Relaxed structures from a DFT study of the reaction Si-O + CH3OH → Si-OCH3 + H-O of one molecule with one Si-O bond in organosilicate glass (SiCOH) with two methyl groups to three Si (modelled as Si27C18O45H54)

They can include metastable forms, forms that only their symmetry keeps from distorting, and reference structures, such as a clean host or a free molecule. Many lattices were held, and may come from another functional. Learned potentials proposed many of the starting structures, and made any amorphous part.

A cell of the film with the gas or its products, at a minimum along the reaction's path (19 C, 58 H, 46 O and 27 Si atoms), relaxed in r2SCAN+rVV10:
150
Lattice="12.579 0.0609 0.2249 0.062 11.8359 0.0011 0.2299 -0.0009 12.4264" pbc="T T T"
C 6.785 9.025 0.291
O 12.519 11.7 0.28
C 11.342 2.524 0.411
Si 2.529 9.093 0.368
O 8.134 11.587 0.456
H 10.386 2.019 0.577
H 3.104 4.272 0.648
H 9.135 6.091 0.608
O 0.942 9.275 0.648
Si 4.265 11.713 0.629
H 6.589 4.029 0.692
H 2.483 6.73 0.829
H 6.259 8.302 0.925
O 3.302 10.437 0.855
H 4.114 7.327 1.104
C 10.748 9.616 1.097
Si 2.172 2.065 1.174
C 3.058 7.571 1.23
Si 7.06 10.602 1.203
O 3.535 1.191 1.296
H 10.705 6.488 1.324
H 9.948 10.322 1.325
Si 12.383 10.418 1.252
H 11.683 2.914 1.375
H 5.19 3.183 1.381
H 10.074 4.837 1.434
O 5.671 11.441 1.371
C 2.517 3.839 1.464
H 1.58 4.401 1.545
C 9.796 5.895 1.46
C 6.198 3.545 1.595
H 6.82 2.669 1.804
H 10.663 8.757 1.768
O 1.082 1.507 2.236
H 2.846 7.609 2.301
H 3.077 3.987 2.391
O 5.38 6.067 2.542
H 8.848 1.875 2.663
O 7.647 10.313 2.689
O 12.653 10.967 2.771
Si 6.217 4.748 2.987
Si 8.94 6.267 3.047
O 8.356 7.785 3.024
Si 0.316 0.498 3.23
O 7.773 5.161 3.294
H 5.123 6.684 3.26
H 4.415 9.285 3.306
C 8.715 1.682 3.733
H 8.385 0.644 3.839
Si 8.216 9.234 3.759
H 10.531 10.134 3.806
O 11.514 1.27 3.886
H 2.787 5.538 3.888
H 7.919 2.341 4.093
H 1.02 5.487 4.12
O 5.538 4.122 4.329
O 9.987 6.162 4.307
H 3.046 8.656 4.27
C 4.105 8.924 4.291
O 1.251 0.228 4.527
C 9.784 9.798 4.528
Si 10.281 2.027 4.614
O 10.607 3.625 4.629
C 1.986 5.53 4.633
O 4.861 7.738 4.637
O 7.103 9.095 4.948
H 4.252 9.718 5.029
H 10.218 8.969 5.098
H 4.847 1.243 5.178
O 1.758 2.704 5.222
H 2.036 6.48 5.177
H 9.591 10.619 5.228
Si 10.207 4.994 5.405
H 6.53 1.563 5.632
Si 6.177 7.948 5.596
O 6.984 6.566 5.728
Si 1.476 1.216 5.788
Si 5.236 3.59 5.837
Si 2.182 4.162 5.846
C 5.487 1.774 5.889
O 10.22 1.538 6.176
O 3.737 4.054 6.32
O 8.847 4.773 6.26
O 11.43 5.415 6.39
H 7.112 11.073 6.645
O 2.719 0.713 6.68
O 0.158 1.158 6.712
H 12.715 8.379 6.668
H 11.669 9.805 6.733
Si 7.456 5.424 6.807
H 5.308 1.369 6.886
O 6.3 4.291 6.86
O 1.17 4.419 7.115
O 5.706 8.397 7.061
C 12.083 8.983 7.327
H 8.322 0.209 7.408
Si 11.274 1.707 7.394
O 4.13 10.45 7.421
H 8.466 10.278 7.46
C 7.784 11.135 7.507
Si 12.157 4.68 7.666
H 11.25 8.353 7.657
O 11.394 3.247 7.859
Si 2.941 11.462 7.864
O 1.572 10.641 7.99
Si 4.87 9.207 8.161
C 7.715 6.125 8.488
H 8.417 6.966 8.472
Si 0.442 9.611 8.52
O 10.75 0.765 8.596
O 3.789 8.222 8.822
H 6.773 6.485 8.915
Si 6.865 11.128 9.094
O 5.86 0.621 9.21
H 8.119 5.357 9.157
C 11.928 5.622 9.22
H 12.444 6.584 9.22
O 5.91 9.8 9.249
O 3.239 0.337 9.263
H 4.536 3.264 9.3
H 10.86 5.798 9.392
O 1.18 8.43 9.36
H 2.429 5.587 9.465
O 12.01 10.495 9.723
Si 2.634 7.977 9.944
Si 11.361 0.142 9.965
Si 4.514 0.954 10.074
H 8.284 2.31 10.084
H 12.31 5.035 10.062
C 4.328 2.772 10.257
C 2.598 6.189 10.365
O 7.876 11.09 10.357
O 12.509 1.169 10.497
H 3.307 3.022 10.555
H 3.554 5.878 10.8
H 5.018 3.184 11.002
C 8.143 2.009 11.128
H 1.804 5.955 11.081
O 10.261 11.878 11.08
O 3.01 8.938 11.195
Si 8.612 0.243 11.364
H 7.093 2.17 11.387
O 4.667 0.156 11.483
H 8.746 2.669 11.759
H 6.441 9.178 11.797
Si 12.797 1.355 12.095
O 1.737 1.846 12.112
H 11.392 3.371 12.167
H 7.976 8.576 12.44
H 10.837 9.267 12.494

A cell of the film after the reaction (19 C, 58 H, 46 O and 27 Si atoms), relaxed in r2SCAN+rVV10:
150
Lattice="12.579 0.0609 0.2249 0.062 11.8359 0.0011 0.2299 -0.0009 12.4264" pbc="T T T"
O 1.05 10.06 0.101
H 7.631 8.438 0.236
Si 2.448 9.267 0.348
C 6.709 8.995 0.438
H 3.181 4.155 0.481
O 8.27 11.426 0.505
O 11.902 0.319 0.569
H 6.389 4.04 0.648
H 8.961 6.191 0.558
Si 4.352 11.703 0.678
O 3.551 10.318 0.911
H 1.447 7.188 1.136
H 6.068 8.357 1.056
C 10.968 9.509 1.082
Si 2.197 2.013 1.199
H 11.592 3.22 1.175
H 10.585 6.479 1.202
Si 12.36 10.696 1.157
C 2.564 3.806 1.314
H 1.63 4.378 1.309
H 9.875 4.861 1.283
Si 7.108 10.581 1.284
O 3.53 1.107 1.389
C 9.654 5.929 1.365
H 10.038 9.971 1.42
O 5.798 11.554 1.375
H 5.163 3.055 1.469
C 2.211 7.872 1.526
C 6.129 3.548 1.592
H 3.128 7.29 1.671
H 11.177 8.636 1.709
H 6.87 2.765 1.78
H 3.092 4.045 2.24
O 1.111 1.607 2.332
O 5.226 6.071 2.499
H 1.865 8.226 2.503
O 0.258 10.913 2.479
H 8.902 1.732 2.635
O 7.655 10.33 2.794
Si 6.123 4.786 2.951
Si 8.893 6.277 3.004
O 8.386 7.819 3.066
Si 0.387 0.49 3.243
O 7.671 5.236 3.241
H 5.086 6.721 3.223
H 4.265 9.086 3.178
C 8.744 1.645 3.717
H 2.831 5.478 3.847
Si 8.281 9.251 3.833
H 10.604 10.132 3.776
H 8.342 0.645 3.902
O 11.533 1.149 3.895
H 7.992 2.384 4.01
H 1.062 5.358 4.022
O 9.988 6.071 4.21
O 5.495 4.167 4.321
C 4.232 8.939 4.26
O 1.312 0.196 4.543
C 9.886 9.805 4.531
Si 10.318 1.96 4.593
O 10.683 3.553 4.568
C 2.007 5.463 4.566
O 5.006 7.763 4.596
H 3.199 8.783 4.581
H 4.627 9.833 4.753
H 4.799 1.273 5.136
H 1.996 6.437 5.069
H 10.336 8.971 5.082
O 7.232 9.096 5.078
O 1.862 2.657 5.239
H 9.733 10.629 5.238
Si 10.234 4.921 5.319
H 6.499 1.568 5.536
Si 6.268 7.928 5.631
O 7.073 6.544 5.739
Si 1.539 1.18 5.807
C 5.467 1.784 5.834
Si 5.237 3.605 5.824
Si 2.214 4.144 5.83
O 10.25 1.509 6.166
O 8.869 4.664 6.157
O 11.43 5.38 6.322
O 3.758 4.087 6.352
O 2.747 0.65 6.731
O 0.201 1.167 6.699
H 7.174 11.094 6.696
H 5.317 1.362 6.83
O 6.333 4.267 6.838
Si 7.528 5.357 6.772
H 12.701 8.158 6.85
H 11.679 9.602 6.843
O 1.171 4.408 7.069
O 5.726 8.307 7.091
Si 11.31 1.69 7.377
O 4.122 10.345 7.413
H 8.327 0.262 7.503
C 12.086 8.809 7.48
H 8.539 10.336 7.526
Si 12.157 4.667 7.612
C 7.823 11.164 7.574
O 11.403 3.234 7.839
H 11.245 8.216 7.854
Si 2.937 11.352 7.876
O 1.553 10.546 7.954
Si 4.89 9.135 8.178
H 8.639 6.799 8.425
C 7.875 6.014 8.456
O 10.815 0.734 8.576
Si 0.469 9.534 8.607
H 6.973 6.442 8.905
O 3.829 8.152 8.877
H 4.212 3.12 9.144
H 8.236 5.214 9.11
Si 6.859 11.106 9.132
O 5.825 0.58 9.222
C 11.944 5.625 9.16
H 12.505 6.56 9.174
O 5.925 9.762 9.249
O 3.223 0.16 9.312
H 10.885 5.845 9.332
H 2.398 5.517 9.446
O 1.256 8.441 9.52
O 12.036 10.462 9.768
Si 11.38 0.114 9.963
H 12.294 5.012 9.997
Si 2.706 7.887 10.024
Si 4.468 0.888 10.079
C 4.199 2.702 10.157
H 8.19 2.318 10.298
C 2.612 6.083 10.359
O 7.817 11.061 10.433
O 12.529 1.117 10.53
H 3.226 2.929 10.601
H 4.979 3.206 10.737
H 3.57 5.73 10.755
O 10.234 11.866 11.015
H 1.836 5.851 11.096
C 8.071 1.931 11.317
O 3.18 8.717 11.333
Si 8.616 0.175 11.426
O 4.663 0.182 11.528
H 7.016 2.018 11.591
H 6.437 9.17 11.906
H 8.637 2.573 12
Si 12.733 1.531 12.095
H 12.326 3.964 12.075
O 1.75 1.646 12.174
H 10.808 3.062 12.154
C 11.841 3.086 12.514
H 11.05 9.171 12.476

A cell of the film after the gas was taken out (18 C, 54 H, 45 O and 27 Si atoms), relaxed in r2SCAN+rVV10:
144
Lattice="12.579 0.0609 0.2249 0.062 11.8359 0.0011 0.2299 -0.0009 12.4264" pbc="T T T"
O 0.996 9.74 0.128
O 8.225 11.182 0.312
O 11.966 0.113 0.444
H 2.965 4.227 0.374
H 7.377 8.196 0.353
C 6.524 8.877 0.445
Si 2.518 9.224 0.352
Si 4.402 11.745 0.515
H 9.031 5.914 0.695
O 3.44 10.484 0.785
Si 2.214 1.977 1.015
O 3.672 1.267 1.087
H 5.768 8.395 1.074
C 10.894 9.409 1.114
Si 12.348 10.517 1.134
H 11.615 2.998 1.176
C 2.384 3.791 1.191
H 1.4 4.271 1.213
H 6.015 6.136 1.169
Si 7.055 10.472 1.195
H 10.667 6.203 1.306
O 5.805 11.518 1.28
H 5.548 4.435 1.354
H 2.116 7.024 1.408
H 9.901 4.625 1.539
C 9.718 5.703 1.521
H 9.999 9.929 1.457
H 4.388 5.718 1.721
C 2.575 7.974 1.703
C 5.441 5.437 1.786
H 11.066 8.539 1.756
H 3.6 7.773 2.026
H 2.89 4.016 2.134
O 1.25 1.417 2.185
O 0.243 10.809 2.442
H 9.051 1.842 2.495
H 2.032 8.357 2.575
O 7.649 10.25 2.691
O 8.522 7.781 3.05
Si 0.462 0.4 3.15
Si 8.998 6.231 3.127
O 7.705 5.29 3.47
Si 6.075 5.418 3.508
C 8.866 1.691 3.566
H 8.462 0.681 3.682
O 11.648 1.167 3.781
Si 8.226 9.207 3.793
H 8.102 2.412 3.874
H 2.844 5.35 3.865
H 10.558 9.997 3.856
H 1.1 5.391 4.204
O 5.46 4.149 4.314
O 10.082 6.06 4.341
O 5.685 6.776 4.338
O 1.38 0.128 4.455
Si 10.424 1.952 4.495
O 10.798 3.544 4.553
C 9.758 9.835 4.584
C 2.095 5.403 4.66
O 7.063 8.955 4.918
H 9.595 10.766 5.133
H 5.022 1.271 5.17
O 1.969 2.581 5.199
H 2.227 6.367 5.162
H 10.106 9.08 5.299
Si 10.356 4.861 5.395
Si 6.4 7.614 5.533
H 6.707 1.639 5.577
Si 1.612 1.096 5.729
C 5.666 1.809 5.872
Si 5.326 3.608 5.856
Si 2.302 4.038 5.873
O 10.326 1.445 6.05
O 7.574 6.72 6.206
O 9.02 4.537 6.259
O 3.836 3.986 6.424
O 11.562 5.288 6.397
H 7.394 11.039 6.452
O 0.264 1.089 6.603
O 2.799 0.544 6.668
H 0.189 7.821 6.687
O 5.312 7.968 6.662
O 6.41 4.399 6.782
H 11.766 9.331 6.78
H 5.528 1.373 6.864
Si 7.755 5.285 6.969
O 1.26 4.231 7.123
Si 11.366 1.574 7.287
O 4.094 10.179 7.256
H 8.782 10.35 7.307
H 8.434 0.258 7.357
C 8.003 11.118 7.357
C 12.148 8.582 7.482
Si 12.253 4.512 7.669
O 11.454 3.094 7.831
O 1.537 10.435 7.844
Si 2.948 11.197 7.767
H 11.294 8.027 7.881
Si 4.873 8.912 7.89
O 10.854 0.562 8.431
Si 0.514 9.401 8.563
O 6.15 9.451 8.729
C 8.06 5.565 8.759
Si 6.959 10.871 8.837
H 4.194 2.884 8.865
H 8.859 6.3 8.904
O 3.905 8.073 8.861
O 5.847 0.28 8.967
H 7.158 5.96 9.238
O 3.318 11.783 9.227
H 8.344 4.64 9.271
C 12.075 5.42 9.251
H 12.591 6.382 9.255
H 2.49 5.449 9.459
H 11.021 5.582 9.495
O 1.351 8.386 9.519
O 12.059 10.33 9.7
Si 4.558 0.688 9.879
C 4.318 2.508 9.888
Si 11.433 11.809 9.851
H 12.51 4.806 10.046
Si 2.798 7.826 10.023
H 8.011 2.087 10.146
O 7.822 10.8 10.212
H 5.166 3.034 10.338
O 12.481 1.012 10.43
H 3.41 2.763 10.443
C 2.712 6.022 10.365
H 3.679 5.677 10.747
O 10.192 11.724 10.864
H 1.948 5.788 11.114
C 7.956 1.686 11.164
Si 8.62 11.779 11.238
O 4.827 0.07 11.355
O 3.268 8.635 11.354
H 6.918 1.753 11.503
H 8.556 2.328 11.818
H 6.327 9.024 11.872
Si 12.715 1.379 12
O 1.734 1.567 12.019
H 12.099 3.781 12.034
H 10.693 2.739 12.284
C 11.755 2.862 12.518
H 10.937 9.058 12.52

A cell of the film with the gas or its products, at a minimum along the reaction's path (19 C, 58 H, 46 O and 27 Si atoms), relaxed in r2SCAN+rVV10:
150
Lattice="12.1381 -0.1756 0.0355 -0.1779 12.2876 0.3125 0.0369 0.3095 12.2571" pbc="T T T"
O 1.125 7.367 0.201
H 10.571 5.521 0.317
C 4.514 10.579 0.549
O 2.055 11.898 0.527
H 4.023 9.598 0.588
H 9.339 3.14 0.822
C 9.997 2.287 1.006
Si 10.763 9.464 1.05
H 5.498 10.492 1.018
O 4.27 1.034 1.06
H 11.768 4.47 1.063
H 3.134 3.976 1.179
O 7.175 4.594 1.151
C 11.197 5.387 1.205
H 9.376 1.433 1.3
Si 5.669 1.784 1.296
O 4.585 6.772 1.287
O 11.844 10.67 1.277
H 8.374 9.107 1.368
H 8.758 10.835 1.396
Si 3.433 11.824 1.36
Si 0.141 7.015 1.454
C 9.102 9.847 1.719
O 6.787 0.721 1.811
H 2.039 2.694 1.768
O 11.336 8.132 1.763
H 10.639 2.538 1.857
H 1.586 4.41 1.927
C 2.419 3.708 1.971
H 10.527 5.249 2.061
O 5.553 2.973 2.416
Si 6.608 4.229 2.651
O 1.068 6.742 2.761
H 9.083 9.833 2.811
Si 4.927 6.791 2.86
O 3.111 11.48 2.913
H 3.852 3.382 3.237
O 5.835 8.099 3.202
O 2.99 3.822 3.266
O 5.772 5.474 3.262
O 2.148 9.07 3.307
O 6.448 10.659 3.271
H 8.548 2.923 3.408
O 8.646 -0.012 3.513
Si 6.889 12.203 3.502
O 3.564 6.869 3.711
C 7.956 3.758 3.795
Si 2.081 7.505 3.756
H 11.461 11.822 3.803
H 1.44 1.721 3.988
H 8.628 4.604 3.975
Si 2.894 10.323 4.01
Si 5.832 9.423 4.125
H 11.823 1.638 4.276
O 6.22 0.566 4.404
H 0.706 3.262 4.401
H 10.825 6.084 4.382
H 10.884 10.25 4.351
C 0.651 2.185 4.588
O 4.329 9.806 4.571
C 11.01 11.297 4.649
H 7.54 3.448 4.758
H 10.691 7.8 4.793
C 10.83 6.798 5.212
Si 9.388 11.985 5.153
O 1.537 7.425 5.266
O 2.062 10.88 5.268
O 6.71 9.203 5.463
H 11.726 11.306 5.476
O 9.637 1.114 5.636
O 4.074 0.222 5.878
Si 5.673 0.418 5.941
H 9.972 6.577 5.856
H 10.104 4.121 6.094
Si 0.271 6.861 6.117
O 8.642 10.883 6.091
Si 0.915 1.869 6.386
H 5.587 2.804 6.474
O 0.586 5.306 6.486
H 3.702 5.489 6.61
Si 7.277 10.2 6.637
Si 2.57 11.668 6.615
O 1.59 0.43 6.707
C 6.048 1.92 6.928
H 8.556 3.849 6.919
O 6.18 11.376 6.915
Si 10.056 1.865 7.022
H 7.123 2.084 7.03
O 1.872 3.033 7.008
C 9.631 3.653 6.962
O 11.651 1.7 7.256
Si 1.626 4.559 7.502
O 0.203 7.768 7.459
C 3.235 5.45 7.6
H 3.643 9.743 7.666
H 5.631 1.809 7.936
H 10.036 4.138 7.858
H 8.095 8.278 7.872
H 3.095 6.478 7.951
C 2.911 10.494 7.982
C 7.569 9.2 8.141
O 9.262 1.14 8.24
H 3.926 4.949 8.287
H 1.996 9.977 8.282
H 6.609 8.924 8.584
O 0.845 4.525 8.932
H 8.163 9.729 8.89
H 3.305 11.013 8.862
H 9.758 6.984 8.984
Si -0.072 7.976 9.036
O 11.797 9.395 9.293
C 10.614 6.821 9.649
Si 9.372 0.383 9.666
H 7.323 4.225 9.651
H 10.832 5.749 9.665
O 1.291 7.573 9.831
O 10.081 11.313 9.782
H 6.929 11.741 9.793
H 2.113 1.861 9.997
H 3.32 3.151 10.147
H 6.473 7.637 10.3
Si 11.255 10.408 10.417
H 7.137 0.882 10.532
Si 1.079 4.042 10.463
H 8.148 5.56 10.472
C 2.387 2.756 10.567
C 7.797 4.53 10.592
C 7.502 12.258 10.57
O 10.121 1.35 10.73
H 8.672 3.891 10.743
H 10.314 7.137 10.653
O 0.309 11.537 10.955
O 11.769 3.391 11.082
Si 1.86 6.936 11.198
O 3.46 7.162 11.205
O 1.526 5.36 11.313
C 6.219 7.902 11.33
H 5.964 8.965 11.356
H 7.537 11.612 11.455
H 2.591 2.458 11.598
O 5.247 5.266 11.691
O 10.679 9.551 11.683
Si 11.048 2.126 11.806
H 4.688 11.149 11.75
H 7.12 7.758 11.939
Si 6.596 4.385 11.969
Si 4.857 6.837 11.955
O 6.183 2.808 12.174
O 0.103 1.32 12.274
Si 0.529 12.125 12.46

A cell of the film with the gas or its products, at a minimum along the reaction's path (19 C, 58 H, 46 O and 27 Si atoms), relaxed in r2SCAN+rVV10:
150
Lattice="12.1381 -0.1756 0.0355 -0.1779 12.2876 0.3125 0.0369 0.3095 12.2571" pbc="T T T"
O 1.051 7.373 0.227
H 10.69 5.3 0.32
C 4.417 10.616 0.62
H 3.935 9.632 0.658
O 1.931 11.917 0.74
H 9.297 3.133 0.829
C 9.94 2.264 0.988
H 3.188 3.847 1.011
Si 10.625 9.435 0.989
O 4.163 1.077 1.128
H 5.414 10.531 1.059
O 7.109 4.597 1.205
H 9.305 1.413 1.261
H 1.584 2.115 1.324
H 11.86 4.418 1.306
C 11.222 5.305 1.277
O 4.68 6.889 1.275
H 8.227 9.074 1.272
O 11.702 10.634 1.272
H 8.61 10.805 1.281
Si 5.582 1.807 1.363
O 1.316 3.031 1.483
Si 0.051 7.014 1.468
Si 3.364 11.852 1.48
C 8.95 9.82 1.621
O 11.168 8.088 1.697
O 6.683 0.709 1.845
H 10.597 2.483 1.836
C 2.463 3.803 1.836
H 2.11 4.814 2.044
H 10.471 5.223 2.071
O 5.507 2.971 2.495
H 2.96 3.412 2.73
Si 6.535 4.236 2.706
H 8.917 9.822 2.712
O 0.966 6.873 2.804
Si 4.91 6.838 2.865
O 3.145 11.535 3.058
O 5.674 5.483 3.286
O 5.819 8.108 3.303
O 6.424 10.669 3.334
O 8.651 0.011 3.445
O 2.129 9.158 3.41
H 8.517 3.005 3.474
Si 6.877 12.216 3.527
O 3.487 6.883 3.621
H 11.467 11.776 3.609
Si 2.034 7.578 3.776
C 7.895 3.821 3.857
H 8.538 4.69 4.033
H 0.474 1.336 4.149
Si 2.913 10.369 4.146
Si 5.838 9.438 4.212
H 10.853 10.222 4.153
H 2.16 1.844 4.289
H 0.866 3.044 4.389
H 10.861 5.993 4.403
O 6.288 0.575 4.483
C 11.032 11.257 4.466
C 1.145 2.022 4.668
O 4.337 9.804 4.686
H 7.489 3.502 4.822
H 10.723 7.712 4.793
Si 9.457 11.998 5.037
C 10.863 6.715 5.225
O 1.554 7.428 5.302
H 11.775 11.223 5.269
O 2.109 10.918 5.429
O 9.803 1.121 5.511
O 6.753 9.227 5.524
H 10.006 6.502 5.871
O 4.187 0.186 6.008
Si 5.782 0.424 6.031
H 10.221 4.115 5.985
O 8.726 10.917 6.011
Si 0.301 6.812 6.14
Si 1.127 1.825 6.497
H 5.666 2.812 6.533
O 0.683 5.269 6.497
Si 7.408 10.227 6.65
H 8.693 3.841 6.844
H 3.791 5.537 6.791
Si 2.695 11.634 6.788
Si 10.188 1.859 6.913
C 9.769 3.647 6.863
O 1.768 0.411 6.985
C 6.14 1.942 7
O 6.327 11.4 7.001
H 7.212 2.123 7.103
O 1.998 3.046 7.139
O 11.776 1.689 7.179
O 0.186 7.702 7.486
Si 1.682 4.574 7.59
C 3.261 5.512 7.75
H 3.789 9.655 7.708
H 10.194 4.129 7.751
H 8.363 8.324 7.793
H 5.721 1.837 8.007
O 9.364 1.135 8.113
H 3.071 6.546 8.059
C 7.829 9.223 8.118
C 3.087 10.404 8.091
H 2.184 9.89 8.429
H 3.922 5.054 8.494
H 6.918 8.909 8.632
H 8.463 9.761 8.827
O 0.835 4.546 8.979
H 3.543 10.89 8.96
H 9.725 6.981 9.069
Si 12.048 7.774 9.091
O 11.793 9.377 9.267
Si 9.413 0.417 9.563
H 6.984 11.743 9.583
H 7.258 4.273 9.7
H 10.817 5.731 9.694
C 10.603 6.804 9.699
O 10.187 11.386 9.743
O 1.271 7.571 9.861
H 2.037 1.85 10.011
H 3.267 3.12 10.076
H 6.283 7.603 10.131
H 7.145 0.852 10.366
Si 11.279 10.399 10.395
C 7.528 12.243 10.391
Si 1.056 4.045 10.515
C 2.358 2.743 10.56
H 8.156 5.524 10.571
O 10.051 1.425 10.658
C 7.747 4.513 10.651
H 10.34 7.107 10.718
H 8.583 3.818 10.777
O 0.373 11.435 11.001
O 11.732 3.397 11.083
Si 1.816 6.941 11.241
C 6.139 7.925 11.167
H 5.865 8.984 11.161
O 3.408 7.193 11.272
H 7.548 11.573 11.258
O 1.51 5.363 11.355
H 2.628 2.447 11.575
O 10.598 9.556 11.617
O 5.211 5.301 11.722
H 7.101 7.826 11.682
Si 10.988 2.134 11.778
H 4.56 11.202 11.822
Si 4.844 6.881 11.945
Si 6.536 4.39 12.023
O 12.141 1.086 12.242
O 6.083 2.825 12.232
Si 0.454 12.075 12.499

A cell of the film with the gas or its products, at a minimum along the reaction's path (19 C, 58 H, 46 O and 27 Si atoms), relaxed in r2SCAN+rVV10:
150
Lattice="12.1381 -0.1756 0.0355 -0.1779 12.2876 0.3125 0.0369 0.3095 12.2571" pbc="T T T"
H 9.133 3.077 0.263
H 10.706 4.898 0.29
H 3.93 9.801 0.298
C 9.687 2.156 0.441
H 8.972 1.325 0.473
Si 10.412 9.534 0.536
C 4.408 10.774 0.467
O 0.97 6.922 0.734
O 1.861 11.914 0.684
O 10.754 7.984 0.831
H 8.019 9.369 0.794
O 7.289 4.34 0.886
O 11.665 10.487 1.001
H 5.365 10.612 0.969
H 8.563 11.014 1.182
O 4.05 1.074 1.332
C 10.739 5.227 1.332
C 8.802 9.953 1.29
Si 5.508 1.766 1.362
H 10.143 2.231 1.431
Si 11.646 6.807 1.48
Si 3.282 11.841 1.453
H 9.708 5.343 1.679
O 6.627 0.649 1.775
O 4.781 6.447 1.768
H 11.214 4.428 1.909
H 1.62 4.886 2.236
O 5.634 3.017 2.409
H 8.767 9.708 2.353
Si 6.975 3.995 2.467
H 8.645 2.225 2.912
O 11.908 7.189 3.047
O 3.041 11.29 2.955
O 6.707 5.397 3.228
Si 5.545 6.523 3.198
C 1.814 5.032 3.303
O 6.284 10.617 3.295
C 8.329 3.163 3.365
O 6.231 7.995 3.353
O 1.847 9.007 3.374
H 11.481 11.363 3.4
Si 6.868 12.122 3.425
H 9.202 3.812 3.462
O 2.164 6.399 3.549
O 8.478 12.051 3.546
H 2.665 4.415 3.603
Si 1.136 7.637 3.828
H 0.94 4.743 3.895
H 10.742 9.856 3.936
H 0.957 0.73 4.022
H 0.629 2.467 3.986
Si 2.825 10.117 4.032
H 2.301 1.871 4.054
H 3.611 6.379 4.245
Si 5.827 9.329 4.168
C 10.995 10.876 4.249
O 6.451 0.576 4.418
C 1.281 1.697 4.414
H 7.967 2.932 4.372
O 4.567 6.228 4.441
O 4.229 9.395 4.383
Si 9.488 11.758 4.806
O 9.978 0.928 5.135
H 11.72 10.791 5.066
H 10.558 4.014 5.439
H 10.146 6.516 5.374
O 0.83 7.742 5.399
O 2.183 10.722 5.384
O 6.554 9.352 5.608
Si 5.848 0.47 5.932
O 8.728 10.816 5.897
O 4.127 12.302 6.091
H 5.542 2.885 6.211
H 8.945 3.843 6.159
Si 1.228 1.704 6.26
C 10 3.584 6.274
C 10.453 6.838 6.374
Si 10.301 1.788 6.472
O 0.721 5.318 6.456
H 10.217 7.907 6.457
Si 0.137 6.841 6.558
H 3.873 5.484 6.691
Si 7.39 10.289 6.652
Si 2.817 11.525 6.667
C 5.988 2.078 6.804
O 1.992 3.023 6.837
O 1.937 0.364 6.851
O 11.851 1.542 6.876
H 7.033 2.323 7.016
O 6.477 11.584 7.048
H 9.854 6.291 7.104
H 10.37 4.058 7.19
Si 1.743 4.503 7.457
O 9.348 1.26 7.683
C 3.36 5.358 7.65
H 3.951 9.618 7.684
H 5.454 2.031 7.76
H 8.14 8.301 7.834
O 0.654 7.436 7.972
C 3.237 10.374 8.031
H 3.22 6.35 8.094
C 7.789 9.291 8.139
H 4.02 4.782 8.31
H 2.343 9.859 8.394
H 6.891 9.156 8.751
H 8.559 9.757 8.759
O 0.965 4.389 8.889
H 3.684 10.908 8.877
Si 9.634 0.551 9.111
O 10.476 11.594 9.121
O 11.931 9.413 9.15
H 9.889 7.137 9.252
H 6.66 4.092 9.432
Si 0.092 8.007 9.373
H 7.203 11.855 9.458
H 10.886 5.84 9.939
C 10.714 6.923 9.94
Si 11.347 10.61 10.048
O 10.419 1.591 10.078
H 2.231 1.832 10.079
H 7.728 5.316 10.135
C 7.864 12.324 10.193
H 7.52 0.911 10.289
H 3.464 3.094 10.259
H 8.145 3.598 10.26
C 7.315 4.312 10.282
Si 1.222 4.04 10.457
O 1.29 7.898 10.467
C 2.502 2.735 10.64
H 6.199 7.798 10.647
O 0.42 11.544 10.803
H 10.386 7.227 10.938
H 8.025 11.617 11.013
O 11.922 3.449 11.138
O 1.68 5.385 11.238
O 10.331 10.008 11.172
Si 11.036 2.133 11.473
Si 1.844 6.932 11.638
H 2.648 2.461 11.688
C 6.178 7.842 11.741
H 4.64 11.53 11.742
Si 6.385 4.222 11.862
O 5.094 5.223 11.856
O 3.399 7.263 11.884
H 6.034 8.885 12.034
O 12.02 1.027 12.142
O 5.886 2.68 12.143
H 7.158 7.515 12.109
Si 4.848 6.751 12.4
Si 0.421 12.055 12.355
